Tetragonal ScPt2Ga7 from first principles

The starting structure is a guess, made by putting other elements into another crystal's structure, and relaxing or resizing it with learned potentials.

Method
VASP relaxed the cell in r2SCAN, with PBE PAW potentials (Sc_sv, Ga_d, Pt), a 450 eV cutoff, Gaussian smearing of 0.1 eV. A copy was also relaxed with the machine-learned potential SevenNet-0.

Computing times, on virtual CPUs of a shared Intel Xeon server
Method | k-points | One run
r2SCAN (VASP) | 8×8×8 | not given
r2SCAN (GPAW) | 8×8×8 | 21 min on 8 CPUs
TM (VASP) | 8×8×8 | not given
SevenNet-0 | n/a | under 1 s on 1 CPU
One run is the wall time to compute the 10-atom cell from scratch, at fixed geometry with those k-points, plus any analysis of its bands, orbitals and charges, which differs between methods.

The density of states is a broadened average over interpolated bands, and can be 20% or more from the value at the Fermi level itself.

Structure
The crystal is tetragonal, I4/mmm (No. 139), with a = 4.207 Å, c = 19.541 Å. Its sites are Sc 2a (0, 0, 0); Ga 2b (0, 0, 1/2), 4d (0, 1/2, 1/4), 8g (0, 1/2, 0.1008); Pt 4e (0, 0, 0.1709).

Properties
Property | r2SCAN | SevenNet-0
Formation energy (eV/atom) | −0.614 | −0.560
Volume per atom (Å³) | 17.29 | 17.87
Bulk modulus (GPa) | n/a | 88
Density of states at E_F (states/eV per atom) | 0.25 | n/a

It has no band gap in r2SCAN.

Stability
At 0 K, SevenNet-0 finds no imaginary vibration in a supercell of 40 atoms.